Relaxed point defects in In4S5 (C2/m)

Each is one defect in a periodic cell, named by the atoms that it adds and removes. Nearby atoms may have rearranged, and its site needn't be the most stable one. Unless it was free, the lattice is the bulk crystal's, which may come from another functional.

One In vacancy (In39S50, net moment 1 μB), relaxed in r2SCAN:
89
Lattice="-6.6812 0 11.0573 -16.9265 9.6353 11.0148 -16.9265 -9.6353 11.0148" pbc="T T T"
In -3.397 0.019 5.494
S -6.03 -0.003 6.032
In -9.521 -0.028 7.863
In -9.487 3.843 7.883
S -11.193 -1.899 9.568
S -11.184 1.926 9.556
S -14.72 5.785 9.746
S -14.735 -5.788 9.787
S -14.74 -1.911 9.784
S -14.77 1.964 9.76
In -13.02 -3.843 9.906
In -13.036 0.052 9.898
In -12.968 3.854 9.885
In -16.963 1.881 11.048
In -16.745 5.796 11.221
In -10.748 -1.875 12.143
In -10.722 1.949 12.083
S -8.961 0.033 12.235
S -12.481 -3.835 12.416
S -12.526 0.025 12.414
S -12.517 3.848 12.407
S -16.233 -7.668 12.736
S -16.218 -3.848 12.721
S -16.206 -0.009 12.735
S -16.206 3.809 12.764
S -16.195 7.741 12.791
In -14.198 -2.119 14.178
In -13.961 1.965 14.24
In -18.104 -7.679 14.376
In -18.093 -3.847 14.371
In -18.036 -0.031 14.414
In -17.961 3.797 14.499
In -17.957 7.77 14.516
S -20.49 3.888 14.732
S -20.493 7.684 14.731
S -20.645 -7.702 14.775
S -20.645 -3.85 14.788
S -20.561 -0.001 14.783
S -17.717 -5.768 15.956
S -17.68 -1.955 15.981
S -17.649 1.875 16.033
S -17.625 5.78 16.008
In -20.325 -5.775 16.524
In -20.305 -1.935 16.528
In -20.311 1.922 16.504
In -20.285 5.786 16.517
S -22.981 -1.925 17.046
S -22.955 1.936 17.007
S -22.929 5.795 17.015
S -22.986 -5.788 17.069
S -20.044 3.851 18.239
S -20.027 7.718 18.24
S -20.057 -7.706 18.27
S -20.076 -3.852 18.276
S -20.074 0.005 18.263
In -22.587 -7.712 18.64
In -22.599 -3.847 18.624
In -22.609 0.016 18.605
In -22.586 3.859 18.572
In -22.564 7.701 18.605
In -26.444 -1.91 18.927
In -26.509 1.949 18.877
In -26.236 5.783 20.137
S -24.392 -7.716 20.347
S -24.398 -3.852 20.335
S -24.399 0 20.327
S -24.347 3.841 20.326
S -24.339 7.724 20.351
S -28.089 -3.863 20.567
S -28.107 0.005 20.629
S -28.126 3.85 20.573
S -31.682 -0.038 20.78
In -29.882 -1.934 20.909
In -29.959 1.885 20.935
In -23.64 -5.782 22.075
In -23.642 -1.93 22.078
In -33.846 0.041 22.098
S -25.955 5.777 22.814
In -27.656 -3.84 23.105
In -27.685 3.797 23.149
In -27.678 -0.01 23.184
S -25.9 1.908 23.247
S -25.897 -5.755 23.255
S -25.883 -1.934 23.265
S -29.423 -1.955 23.426
S -29.449 1.939 23.442
In -31.096 3.481 25.262
In -30.796 -3.518 25.412
S -34.618 0.08 27.037
